Relaxed surfaces of KBC7 (Pmmm)

Miller indices refer to the conventional cell with roughly a = 5.0 Å, b = 8.7 Å, c = 5.2 Å. A slab's termination, or an adsorbate's site, needn't be the most stable one. Unless it was free, the lattice is the bulk crystal's, which may come from another functional.

A (001) slab (8 B, 56 C and 8 K atoms), relaxed in r2SCAN:
72
Lattice="8.7426 0 0 0 10.0956 0 0 0 26.2757" pbc="T T F"
K 4.371 2.203 7.953
K 0 5.381 8.03
B 1.463 -0.001 10.346
B 7.28 -0.001 10.346
C 0.716 1.314 10.372
C 8.026 1.314 10.372
C 1.456 2.522 10.442
C 7.286 2.522 10.442
C 3.655 6.321 10.446
C 5.087 6.321 10.446
C 2.918 7.572 10.438
C 5.825 7.572 10.438
C 0.716 8.78 10.377
C 3.656 8.822 10.42
C 5.087 8.822 10.42
C 8.027 8.78 10.377
C 2.965 10.092 10.421
C 5.778 10.092 10.421
C 3.652 1.263 10.476
C 5.091 1.263 10.476
C 2.913 2.522 10.466
C 5.83 2.522 10.466
C 0.717 3.737 10.496
C 8.025 3.737 10.496
C 3.653 3.78 10.463
C 5.089 3.78 10.463
B 1.468 5.05 10.543
B 7.274 5.05 10.543
C 2.97 5.051 10.479
C 5.773 5.051 10.479
C 1.46 7.575 10.465
C 7.283 7.575 10.465
C 0.719 6.366 10.56
C 8.024 6.366 10.56
K 0 10.061 13.046
K 4.371 7.599 13.116
K 4.371 2.551 13.16
K 0 5.014 13.23
B 1.468 0.002 15.733
B 7.274 0.002 15.733
C 0.719 1.318 15.716
C 8.024 1.318 15.716
C 2.97 0.003 15.797
C 5.773 0.003 15.797
C 3.655 1.273 15.83
C 5.087 1.273 15.83
C 1.46 2.528 15.811
C 2.918 2.524 15.838
C 5.825 2.524 15.838
C 7.283 2.528 15.811
C 3.652 6.311 15.799
C 5.091 6.311 15.799
C 1.456 7.57 15.834
C 2.913 7.57 15.81
C 5.83 7.57 15.81
C 7.286 7.57 15.834
C 0.717 8.785 15.779
C 3.653 8.828 15.812
C 5.089 8.828 15.812
C 8.025 8.785 15.779
C 0.716 3.733 15.898
C 8.027 3.733 15.898
C 3.656 3.774 15.856
C 5.087 3.774 15.856
B 1.463 5.047 15.93
C 2.965 5.044 15.855
C 5.778 5.044 15.855
B 7.28 5.047 15.93
C 0.716 6.362 15.904
C 8.026 6.362 15.904
K 0 0.333 18.245
K 4.371 7.251 18.323

A (001) slab (4 B, 28 C and 4 K atoms), relaxed in r2SCAN with the first 18 atoms held:
36
Lattice="5.0478 0 0 0 8.7426 0 0 0 23.5968" pbc="T T F"
C 1.312 0.718 10.459
C 3.736 0.718 10.459
B 0 1.465 10.459
C 2.524 1.458 10.459
C 2.524 2.915 10.459
C 0 2.969 10.459
C 1.268 3.654 10.459
C 3.78 3.654 10.459
C 1.268 5.089 10.459
C 3.78 5.089 10.459
C 0 5.774 10.459
C 2.524 5.828 10.459
B 0 7.278 10.459
C 2.524 7.285 10.459
C 1.312 8.024 10.459
C 3.736 8.024 10.459
K 0 0 13.138
K 2.524 4.371 13.138
K 0 0 7.834
K 2.524 4.371 7.813
C 1.319 0.713 15.778
C 3.729 0.713 15.778
B 0 1.462 15.805
C 2.524 1.454 15.775
C 2.524 2.918 15.794
C 0 2.969 15.786
C 1.272 3.651 15.8
C 3.776 3.651 15.8
C 1.272 5.092 15.8
C 3.776 5.092 15.8
C 0 5.773 15.786
C 2.524 5.825 15.794
B 0 7.281 15.805
C 2.524 7.289 15.775
C 1.319 8.03 15.778
C 3.729 8.03 15.778

A (123) slab (14 B, 98 C and 14 K atoms), relaxed in r2SCAN with the first 48 atoms held:
126
Lattice="11.4289 0 0 -2.2288 13.1677 0 0 0 26.3161" pbc="T T F"
K 5.714 0 11.184
C 10.304 5.133 11.321
C 9.17 11.68 11.334
C 10.314 3.682 11.446
C 9.201 10.265 11.446
B 10.308 0.783 11.711
C 9.242 7.333 11.689
C 9.205 5.9 11.837
C 8.071 12.448 11.851
K 3.485 4.46 11.97
C 9.194 3.02 12.103
C 8.1 9.64 12.089
B 8.091 8.137 12.229
C 9.158 1.587 12.251
C 8.086 5.239 12.493
C 6.97 11.823 12.494
C 8.096 3.787 12.619
C 7 10.408 12.606
K 1.256 8.92 12.756
C 8.074 0.886 12.892
C 6.941 7.432 12.906
C 6.971 6.017 13.017
C 5.856 12.602 13.018
C 7.012 3.086 13.26
B 5.85 9.703 13.282
C 6.976 1.653 13.408
C 5.842 8.2 13.422
K 1.256 0.213 13.541
C 5.87 5.392 13.66
C 4.736 11.94 13.674
B 5.862 3.89 13.8
C 4.7 10.507 13.823
C 5.856 0.991 14.065
C 4.741 7.576 14.065
C 4.771 6.16 14.177
C 3.638 12.707 14.19
K 10.456 4.673 14.327
C 4.711 3.185 14.477
C 3.616 9.806 14.463
C 4.742 1.77 14.588
C 3.626 8.354 14.589
C 2.554 12.006 14.831
B 3.621 5.456 14.853
C 3.612 3.953 14.993
C 2.518 10.573 14.979
K 8.227 9.133 15.112
C 3.641 1.145 15.231
C 2.507 7.692 15.245
K 2.755 6.608 6.681
C 5.633 4.765 8.121
C 5.39 3.528 8.199
C 5.698 0.475 8.422
C 4.378 11.321 8.369
C 4.859 10.187 8.537
C 3.355 12.255 8.53
C 4.485 2.591 8.631
C 4.619 5.695 8.615
C 4.737 7.088 8.73
C 4.494 1.176 8.765
C 3.409 5.012 9.045
B 3.578 9.339 9.008
B 3.323 3.49 9.067
C 3.593 7.825 9.133
C 2.201 11.512 9.058
K 6.765 12.951 9.147
C 3.312 0.543 9.323
C 2.269 10.101 9.271
C 2.302 5.773 9.528
C 2.344 7.192 9.544
K 6.926 8.55 9.544
C 1.079 12.271 9.47
K 8.003 4.199 9.58
C 2.156 2.755 9.694
C 2.189 1.34 9.806
C 1.14 9.383 9.81
C 1.164 7.943 9.953
B 1.093 5.041 10.097
C 0 11.564 10.091
C 1.071 3.529 10.215
C -0.004 10.142 10.252
C 1.086 0.72 10.449
C 0.008 7.273 10.537
B -1.15 12.382 10.605
C -0.039 5.839 10.676
C -0.015 2.905 10.885
C -1.123 9.48 10.907
C 0.009 1.488 10.99
C -1.105 8.036 11.035
C 2.473 6.262 15.399
B 1.41 12.807 15.376
C 2.518 3.334 15.642
C 2.551 1.913 15.744
C 1.4 9.907 15.66
C 1.41 8.457 15.784
K 8.182 0.537 15.888
C 0.258 12.093 16.045
C 1.397 5.562 16.058
C 1.418 4.118 16.172
C 0.28 10.68 16.176
B 1.393 1.204 16.392
C 0.323 7.745 16.424
C -0.845 12.861 16.526
C 0.29 6.314 16.574
K 5.868 5.014 16.682
C 0.301 3.452 16.808
C -0.836 10.06 16.826
C 0.263 2.028 16.926
B -0.796 8.578 16.974
K 4.702 9.549 17.13
C -1.966 12.236 17.144
C -0.845 5.639 17.188
C 10.62 4.201 17.291
C 9.469 10.817 17.294
C 10.576 1.343 17.495
C 9.379 6.362 17.637
C 9.416 7.8 17.616
C 8.375 13.08 17.584
C 9.487 3.409 17.832
C 9.399 2.007 17.916
C 8.574 8.739 17.961
B 8.188 10.144 17.965
C 8.151 5.781 18.098
C 7.36 12.271 18.089
B 8.532 4.446 18.167
K 3.463 0.601 18.282
C 7.013 11.076 18.285

A (133) slab (16 B, 112 C and 16 K atoms), relaxed in r2SCAN with the first 54 atoms held:
144
Lattice="10.2538 0 0 2.7996 15.8175 0 0 0 26.5305" pbc="T T F"
C 9.641 8.518 11.443
B 9.005 9.886 11.448
C 7.139 13.835 11.445
C 3.115 0.663 11.459
C 2.485 1.976 11.452
B 1.249 4.612 11.456
C 10.866 5.98 11.461
K 5.127 7.249 11.452
C 7.769 12.522 11.452
K 11.654 15.158 11.452
C 4.339 0.446 12.177
C 3.115 3.067 12.184
C 2.531 4.385 12.208
C 11.497 7.029 12.181
C 10.866 8.301 12.161
C 9.641 11.03 12.2
C 9.011 12.302 12.18
C 7.723 14.946 12.154
C 4.969 1.537 12.909
C 4.339 2.851 12.903
K 8.854 4.173 12.91
C 3.115 5.495 12.917
C 2.485 6.809 12.91
B 11.503 9.444 12.914
C 10.866 10.813 12.919
K 5.127 12.082 12.91
C 9.641 13.351 12.9
B 9.005 14.719 12.906
C 6.211 1.317 13.638
C 4.923 3.961 13.611
C 4.339 5.279 13.635
C 3.115 7.9 13.642
C 11.497 11.862 13.639
C 10.866 13.134 13.619
C 6.842 0.045 13.658
C 2.531 9.217 13.666
K 2.327 1.097 14.368
C 6.842 2.366 14.358
B 6.205 3.734 14.364
C 4.969 6.37 14.367
C 4.339 7.683 14.36
K 8.854 9.006 14.368
C 3.115 10.328 14.375
C 2.485 11.642 14.368
B 11.503 14.277 14.371
C 10.866 15.646 14.377
C 8.697 0.877 15.097
C 8.067 2.149 15.077
C 6.842 4.878 15.116
C 6.211 6.15 15.096
C 4.923 8.794 15.069
C 4.339 10.112 15.093
C 3.115 12.733 15.1
C 2.531 14.05 15.124
C 7.425 0.485 8.123
C 3.206 9.369 8.083
C 11.656 13.417 8.142
C 7.241 1.72 8.157
C 5.821 4.526 8.164
C 5.248 5.657 8.187
C 4.076 8.482 8.189
C 12.417 12.429 8.191
B 8.866 0.159 8.648
K 1.704 5.586 8.623
C 7.728 2.914 8.666
C 7.103 4.189 8.657
C 5.879 6.834 8.662
C 5.32 8.121 8.666
B 3.958 10.632 8.676
C 3.344 11.99 8.698
K 8.707 13.836 8.715
C 12.308 14.606 8.684
C 9.592 1.347 9.309
C 9.013 2.642 9.305
C 7.73 5.316 9.282
C 7.154 6.614 9.292
C 5.961 9.239 9.307
C 5.314 10.508 9.331
C 3.997 13.138 9.334
C 3.348 14.403 9.287
K 5.03 2.328 9.941
K 11.394 10.237 9.856
C 0.594 1.133 9.986
C 9.684 3.704 9.958
B 9.059 5.075 9.95
C 7.806 7.716 9.974
C 7.195 9.023 9.974
C 5.914 11.648 9.988
C 5.28 12.949 9.995
B 4.039 15.584 9.972
C 1.246 2.184 10.704
C 0.64 3.471 10.678
C 9.676 6.216 10.706
C 9.037 7.482 10.698
C 7.751 10.134 10.681
C 7.151 11.443 10.694
C 5.919 14.051 10.712
C 5.326 15.368 10.733
K 8.737 13.668 15.65
K 2.27 5.774 15.742
C 9.924 0.641 15.839
B 8.674 3.282 15.849
C 8.048 4.655 15.846
C 6.838 7.203 15.816
B 6.196 8.573 15.831
C 4.957 11.203 15.847
C 4.34 12.523 15.825
C 3.116 15.156 15.844
C 8.059 6.974 16.541
C 4.943 13.645 16.512
C 4.359 14.956 16.533
C 10.536 1.721 16.58
C 9.94 3.028 16.605
C 8.677 5.699 16.567
C 6.807 9.713 16.618
C 6.186 10.991 16.603
C 2.223 0.24 17.224
C 1.53 1.503 17.258
C 10.508 4.141 17.31
C 9.912 5.454 17.298
B 8.682 8.129 17.288
C 8.035 9.495 17.331
K 2.119 11.085 17.286
C 6.82 12.057 17.311
B 6.238 13.454 17.26
K 6.894 1.129 17.616
C 3.562 0.119 17.853
C 2.09 2.642 17.938
C 7.003 14.643 17.864
C 1.484 3.902 17.99
C 10.57 6.55 17.994
C 10.011 7.834 17.998
C 8.665 10.562 18.046
C 8.057 11.822 18.029
C 4.247 1.209 18.521
B 3.377 2.262 18.471
C 8.333 14.485 18.456
C 2.036 5.038 18.616
C 1.545 6.2 18.613
K 5.997 7.447 18.562
C 10.328 9.04 18.569
B 8.508 13.119 18.552
C 9.92 10.229 18.669
K 7.156 15.43 20.672

A (131) slab (10 B, 70 C and 10 K atoms), relaxed in r2SCAN with the first 26 atoms held:
90
Lattice="7.3612 0 0 3.0232 14.0685 0 0 0 26.9748" pbc="T T F"
C 1.731 0.533 12.345
C 4.361 4.073 12.315
C 5.192 5.224 12.346
C 9.515 11.075 12.34
C 3.023 12.224 12.303
C 2.562 1.684 12.376
C 6.923 7.602 12.389
C 7.793 8.751 12.351
C 0.899 0.302 13.473
K 5.411 1.439 13.487
C 2.562 2.577 13.502
B 3.461 3.789 13.493
C 5.192 6.129 13.488
C 6.053 7.304 13.499
K 3.242 8.473 13.487
C 7.793 9.643 13.476
C 8.654 10.818 13.487
B 3.023 13.158 13.481
C 0.899 1.194 14.599
C 1.731 2.345 14.63
C 4.331 5.872 14.635
C 6.053 8.196 14.623
C 6.923 9.345 14.586
C 8.654 11.723 14.628
C 3.461 4.723 14.672
C 9.485 12.874 14.659
K 4.872 7.115 7.98
C 2.055 6.955 8.237
C 6.75 13.067 8.151
C 4.452 0.021 8.251
K 0.146 0.43 8.528
C 4.683 10.206 8.488
K 7.572 10.294 8.531
C 8.24 6.268 8.841
C 2.316 8.167 9
B 3.299 9.484 8.995
C 4.585 1.18 9.083
C 5.465 2.282 9.079
B 7.243 5.238 9.145
C 4.801 11.543 9.074
C 5.712 12.695 9.065
C 3.517 0.883 10.092
C 5.348 3.333 10.057
C 6.158 4.574 10.063
C 7.846 7.033 10.062
C 8.731 8.137 10.138
C 5.677 13.79 10.121
C 2.977 10.451 10.158
C 3.84 11.589 10.16
B 3.491 1.943 11.191
C 4.424 3.171 11.174
C 6.031 5.472 11.192
B 6.893 6.721 11.182
C 8.652 9.019 11.239
C 9.487 10.184 11.238
C 3.883 12.504 11.217
C 4.765 13.655 11.231
K 1.648 4.479 11.33
K 4.836 12.468 15.644
C 1.72 3.292 15.744
C 4.359 6.763 15.737
C 5.194 7.928 15.735
B 7.331 0.936 15.784
C 2.601 4.443 15.758
B 6.953 10.226 15.792
C 7.815 11.475 15.783
C 9.422 13.776 15.801
C 2.645 5.358 16.815
C 3.508 6.496 16.817
C 5.114 8.81 16.837
C 7.305 1.995 16.882
C 0.808 3.157 16.854
C 6 9.914 16.913
C 7.687 12.373 16.912
C 8.497 13.614 16.918
B 6.603 11.709 17.83
C 5.358 0.597 17.896
C 6.238 1.699 17.892
C 8.133 4.252 17.91
C 1.684 5.404 17.9
B 3.185 7.463 17.979
C 4.169 8.78 17.975
C 5.606 10.679 18.134
K 3.316 2.448 18.447
K 6.274 6.653 18.444
C 1.802 6.741 18.487
C 6.37 2.857 18.724
C 4.43 9.992 18.738
C 7.096 3.88 18.824
K 8.974 9.832 18.995

A (131) slab (10 B, 70 C and 10 K atoms), relaxed in r2SCAN with the first 36 atoms held:
90
Lattice="7.3612 0 0 3.0232 14.0685 0 0 0 25.8916" pbc="T T F"
C 1.731 3.251 11.248
K 7.142 5.595 11.247
C 4.331 6.764 11.236
C 5.192 7.939 11.247
B 6.923 10.28 11.241
C 7.822 11.492 11.233
K 4.973 12.629 11.247
B 7.361 0.91 11.254
C 2.592 4.426 11.259
C 9.485 13.767 11.262
C 3.461 6.467 12.346
C 7.361 1.845 12.432
C 0.87 2.994 12.395
C 2.592 5.318 12.383
C 5.192 8.845 12.389
C 6.023 9.996 12.419
C 7.822 12.384 12.359
C 8.654 13.535 12.39
C 5.63 0.372 13.531
C 6.492 1.547 13.542
K 3.681 2.716 13.531
C 0.87 3.886 13.519
C 1.731 5.061 13.53
B 3.461 7.401 13.525
C 4.361 8.613 13.516
K 8.873 9.751 13.531
C 6.023 10.888 13.545
B 6.923 12.1 13.537
C 7.361 3.588 14.63
C 4.361 9.506 14.642
C 4.769 0.115 14.678
C 6.492 2.439 14.667
C 1.731 5.966 14.672
C 2.562 7.117 14.703
C 5.192 10.657 14.673
C 6.923 13.035 14.715
C 4.685 3.96 7.845
C 9.471 11.125 7.95
C 2.883 12.091 7.873
K 5.58 1.232 8.012
C 2.715 1.593 7.986
C 6.914 7.643 7.981
C 7.661 8.633 8.012
C 1.871 0.69 8.069
C 5.128 5.086 8.126
K 3.394 8.573 8.444
B 3.081 13.131 8.942
C 0.945 0.255 8.975
C 2.737 2.56 9.028
B 3.635 3.739 9.01
C 5.199 6.118 9.037
C 6.037 7.247 8.999
C 7.77 9.639 8.987
C 8.598 10.78 8.992
C 0.938 1.199 10.089
C 1.796 2.331 10.109
C 6.051 8.187 10.111
C 6.897 9.324 10.082
C 8.648 11.718 10.109
C 9.496 12.858 10.123
C 3.501 4.704 10.167
C 4.319 5.866 10.151
K 5.294 6.625 15.68
C 4.771 1.033 15.777
C 5.583 2.223 15.791
B 7.381 4.497 15.823
C 8.222 5.747 15.807
C 2.543 8.008 15.822
B 3.469 9.201 15.817
C 5.237 11.551 15.827
C 6.102 12.708 15.831
K 3.225 13.992 15.991
C 3.907 0.723 16.89
C 5.443 3.174 16.91
C 8.121 6.705 16.906
C 9.001 7.802 16.905
C 6.169 13.62 16.946
C 6.395 4.224 16.972
C 3.508 10.184 16.994
C 4.382 11.272 16.983
B 3.939 1.858 17.793
C 4.421 3.135 17.932
C 6.523 5.237 17.873
C 2.57 9.705 17.886
C 9.09 8.782 17.951
C 4.583 12.199 18.033
C 5.337 13.18 17.974
B 7.114 6.456 18.052
K 6.291 9.442 18.508
K 2.166 4.713 18.573

A (110) slab (6 B, 42 C and 6 K atoms), relaxed in r2SCAN:
54
Lattice="5.3579 0 0 0 10.0952 0 0 0 27.2933" pbc="T T F"
K 2.679 5.485 6.977
C 0 9.898 7.485
C 0 1.041 7.686
C 0 4.647 7.879
C 0 7.191 7.867
B 0 8.626 8.296
C 0 6.01 8.541
C 0 2.079 8.583
K 2.679 0.211 8.746
C 0 3.57 8.748
C 0 8.78 9.906
B 0 1.403 9.982
C 0 6.227 10.027
C 0 3.785 10.176
C 0 10.064 10.603
C 0 7.534 10.655
C 0 5.035 10.807
C 0 2.599 10.9
C 0 7.598 12.101
C 0 10.09 12.077
C 0 5.022 12.237
C 0 2.542 12.285
C 0 8.847 12.787
C 0 1.235 12.876
C 0 3.805 12.986
B 0 6.322 12.959
K 2.679 2.524 13.647
K 2.679 7.571 13.647
C 0 1.242 14.307
B 0 8.82 14.334
C 0 3.812 14.417
C 0 6.296 14.506
C 0 2.505 15.008
C 0 0.025 15.056
C 0 5.052 15.217
C 0 7.544 15.192
C 0 2.449 16.394
C 0 0.012 16.487
C 0 7.608 16.639
C 0 5.078 16.69
C 0 1.262 17.117
B 0 3.645 17.311
C 0 8.915 17.266
C 0 6.362 17.388
C 0 1.477 18.546
K 2.679 4.837 18.547
C 0 2.968 18.71
C 0 9.132 18.752
B 0 6.516 18.997
C 0 0.4 19.415
C 0 7.952 19.426
C 0 4.007 19.607
C 0 5.244 19.809
K 2.679 9.657 20.316

A (011) slab (6 B, 42 C and 6 K atoms), relaxed in r2SCAN with the first 18 atoms held:
54
Lattice="5.0478 0 0 0 10.2538 0 0 0 28.5071" pbc="T T F"
C 2.524 7.769 12.348
C 0 7.723 12.376
C 1.268 7.139 12.734
C 3.78 7.139 12.734
K 0 1.4 13.109
C 1.268 5.915 13.484
C 3.78 5.915 13.484
C 0 5.331 13.842
C 2.524 5.285 13.87
B 0 4.049 14.628
C 2.524 4.043 14.632
C 1.312 3.412 15.018
C 3.736 3.412 15.018
K 2.524 7.927 15.393
C 1.312 2.187 15.769
C 3.736 2.187 15.769
B 0 1.551 16.159
C 2.524 1.557 16.155
C 2.524 5.176 8.238
C 0 5.153 8.268
C 1.268 4.491 8.424
C 3.78 4.491 8.424
K 0 7.924 8.46
C 1.265 3.119 8.95
C 3.783 3.119 8.95
C 0 2.503 9.24
C 2.524 2.468 9.276
B 0 1.175 9.955
C 2.524 1.19 9.988
C 1.315 0.551 10.364
C 3.733 0.551 10.364
K 2.524 4.964 10.998
C 1.314 9.603 11.139
C 3.734 9.603 11.139
B 0 8.977 11.549
C 2.524 8.989 11.554
C 2.524 0.323 16.936
C 0 0.285 16.977
C 1.268 9.961 17.348
C 3.779 9.961 17.348
K 0 4.42 17.45
C 1.269 8.753 18.127
C 3.779 8.753 18.127
C 2.524 8.123 18.501
C 0 8.173 18.496
C 2.524 6.844 19.21
B 0 6.877 19.266
C 1.317 6.203 19.57
C 3.731 6.203 19.57
K 2.524 1.183 19.756
C 1.381 4.842 20.152
C 3.667 4.842 20.152
C 2.524 4.048 20.373
B 0 4.556 20.377

A (100) slab (6 B, 42 C and 6 K atoms), relaxed in r2SCAN with the first 18 atoms held:
54
Lattice="5.3579 0 0 0 8.7426 0 0 0 29.4912" pbc="T T F"
C 0 1.458 12.828
C 0 2.915 12.828
K 2.679 4.371 12.828
C 0 5.828 12.828
C 0 7.285 12.828
C 0 0.718 14.04
C 0 8.024 14.04
C 0 3.654 14.084
C 0 5.089 14.084
K 2.679 0 15.352
B 0 1.465 15.352
C 0 2.969 15.352
C 0 5.774 15.352
B 0 7.278 15.352
C 0 3.654 16.62
C 0 5.089 16.62
C 0 0.718 16.663
C 0 8.024 16.663
K 2.679 4.371 7.499
C 0 2.923 7.847
C 0 5.82 7.847
C 0 1.68 8.013
C 0 7.063 8.013
C 0 0.694 8.945
C 0 8.049 8.945
C 0 3.676 9.071
C 0 5.067 9.071
K 2.679 0 10.243
B 0 1.472 10.299
C 0 2.966 10.317
C 0 5.777 10.317
B 0 7.271 10.299
C 0 0.711 11.606
C 0 3.655 11.581
C 0 5.088 11.581
C 0 8.031 11.606
C 0 1.462 17.881
C 0 2.909 17.859
C 0 5.834 17.859
C 0 7.281 17.881
C 0 0.71 19.098
C 0 3.654 19.089
C 0 5.089 19.089
C 0 8.032 19.098
B 0 1.467 20.421
C 0 2.921 20.354
K 2.679 4.371 20.353
C 0 5.822 20.354
B 0 7.275 20.421
K 2.679 0 20.589
C 0 3.759 21.48
C 0 4.984 21.48
C 0 0.618 21.687
C 0 8.125 21.687

A (100) slab (8 B, 56 C and 8 K atoms), relaxed in r2SCAN with the first 18 atoms held:
72
Lattice="5.3579 0 0 0 8.7426 0 0 0 34.539" pbc="T T F"
K 2.679 0 15.352
B 0 1.465 15.352
C 0 2.969 15.352
C 0 5.774 15.352
B 0 7.278 15.352
C 0 3.654 16.62
C 0 5.089 16.62
C 0 0.718 16.663
C 0 8.024 16.663
C 0 1.458 17.876
C 0 2.915 17.876
K 2.679 4.371 17.876
C 0 5.828 17.876
C 0 7.285 17.876
C 0 0.718 19.088
C 0 3.654 19.131
C 0 5.089 19.131
C 0 8.024 19.088
K 2.679 4.371 7.434
C 0 2.92 7.861
C 0 5.823 7.861
C 0 1.667 7.977
C 0 7.075 7.977
C 0 0.696 8.942
C 0 8.047 8.942
C 0 3.675 9.08
C 0 5.068 9.08
K 2.679 0 10.183
B 0 1.467 10.294
C 0 2.963 10.321
C 0 5.779 10.321
B 0 7.276 10.294
C 0 0.712 11.603
C 0 3.655 11.585
C 0 5.088 11.585
C 0 8.031 11.603
C 0 1.461 12.822
C 0 2.912 12.834
K 2.679 4.371 12.846
C 0 5.831 12.834
C 0 7.282 12.822
C 0 0.718 14.033
C 0 8.024 14.033
C 0 3.653 14.087
C 0 5.09 14.087
B 0 1.466 20.402
C 0 2.968 20.394
C 0 5.775 20.394
B 0 7.277 20.402
K 2.679 0 20.557
C 0 0.716 21.718
C 0 3.657 21.653
C 0 5.086 21.653
C 0 8.026 21.718
C 0 1.463 22.927
C 0 2.913 22.895
C 0 5.83 22.895
C 0 7.28 22.927
C 0 0.711 24.146
C 0 3.655 24.127
C 0 5.088 24.127
C 0 8.031 24.146
C 0 2.923 25.391
K 2.679 4.371 25.388
C 0 5.82 25.391
B 0 1.466 25.464
B 0 7.277 25.464
K 2.679 0 25.64
C 0 3.758 26.513
C 0 4.985 26.513
C 0 0.619 26.726
C 0 8.124 26.726
